Relaxed surfaces of RaSeTe3Ac9Sb6 (P4/mmm)

Miller indices refer to the conventional cell with roughly a = 4.8 Å, c = 33.7 Å. A slab's termination, or an adsorbate's site, needn't be the most stable one. Unless it was free, the lattice is the bulk crystal's, which may come from another functional.

A (001) slab with RaSe beyond the crystal's formula (Ac9Ra2Sb6Se2Te3), relaxed in r2SCAN+rVV10:
22
Lattice="4.7651 0 0 0 4.7651 0 0 0 49.6397" pbc="T T F"
Ra 0 0 7.894
Se 2.383 2.383 8.131
Te 0 0 11.319
Ac 2.383 2.383 11.35
Sb 2.383 2.383 14.647
Ac 0 0 14.768
Sb 0 0 18.073
Ac 2.383 2.383 18.062
Ac 0 0 21.372
Sb 2.383 2.383 21.495
Te 0 0 24.82
Ac 2.383 2.383 24.82
Sb 2.383 2.383 28.145
Ac 0 0 28.268
Sb 0 0 31.567
Ac 2.383 2.383 31.578
Ac 0 0 34.871
Sb 2.383 2.383 34.992
Te 0 0 38.32
Ac 2.383 2.383 38.29
Se 2.383 2.383 41.509
Ra 0 0 41.746
